Relaxed crystal structures

HfAs2S2 (R-3m), relaxed in r2SCAN+rVV10:
{"group": "R-3m", "cell": {"a": 3.608, "c": 31.041}, "sites": [["Hf", "3a", 0, 0, 0], ["S", "6c", 0, 0, 0.3801], ["As", "6c", 0, 0, 0.1885]]}

HfAs2S2 (R-3m), relaxed in r2SCAN+rVV10:
{"group": "R-3m", "cell": {"a": 3.607, "c": 31.966}, "sites": [["Hf", "3a", 0, 0, 0], ["S", "6c", 0, 0, 0.288], ["As", "6c", 0, 0, 0.1454]]}

HfAs2Se2 (R-3m), relaxed in r2SCAN+rVV10:
{"group": "R-3m", "cell": {"a": 3.681, "c": 32.752}, "sites": [["Hf", "3a", 0, 0, 0], ["Se", "6c", 0, 0, 0.2847], ["As", "6c", 0, 0, 0.1462]]}

HgGa2S2 (R-3m), relaxed in r2SCAN+rVV10:
{"group": "R-3m", "cell": {"a": 3.557, "c": 31.472}, "sites": [["Hg", "3a", 0, 0, 0], ["Ga", "6c", 0, 0, 0.0816], ["S", "6c", 0, 0, 0.2171]]}

HgGa2S2 (R-3m), relaxed in r2SCAN+rVV10:
{"group": "R-3m", "cell": {"a": 3.566, "c": 32.167}, "sites": [["Hg", "3a", 0, 0, 0], ["Ga", "6c", 0, 0, 0.4622], ["S", "6c", 0, 0, 0.2381]]}

HgAl2Se2 (R-3m), relaxed in r2SCAN+rVV10:
{"group": "R-3m", "cell": {"a": 3.712, "c": 32.657}, "sites": [["Hg", "3a", 0, 0, 0], ["Al", "6c", 0, 0, 0.0797], ["Se", "6c", 0, 0, 0.218]]}

SnAs2S2 (R-3m), relaxed in r2SCAN+rVV10:
{"group": "R-3m", "cell": {"a": 3.634, "c": 31.415}, "sites": [["Sn", "3a", 0, 0, 0], ["S", "6c", 0, 0, 0.2863], ["As", "6c", 0, 0, 0.1451]]}

HfAs2S2 (P-3m1), relaxed in r2SCAN+rVV10:
{"group": "P-3m1", "cell": {"a": 3.603, "c": 10.499}, "sites": [["Hf", "1a", 0, 0, 0], ["S", "2d", "1/3", "2/3", 0.1384], ["As", "2d", "1/3", "2/3", 0.5648]]}

SnAs2S2 (R-3m), relaxed in r2SCAN+rVV10:
{"group": "R-3m", "cell": {"a": 3.636, "c": 31.868}, "sites": [["Sn", "3a", 0, 0, 0], ["S", "6c", 0, 0, 0.3796], ["As", "6c", 0, 0, 0.1455]]}
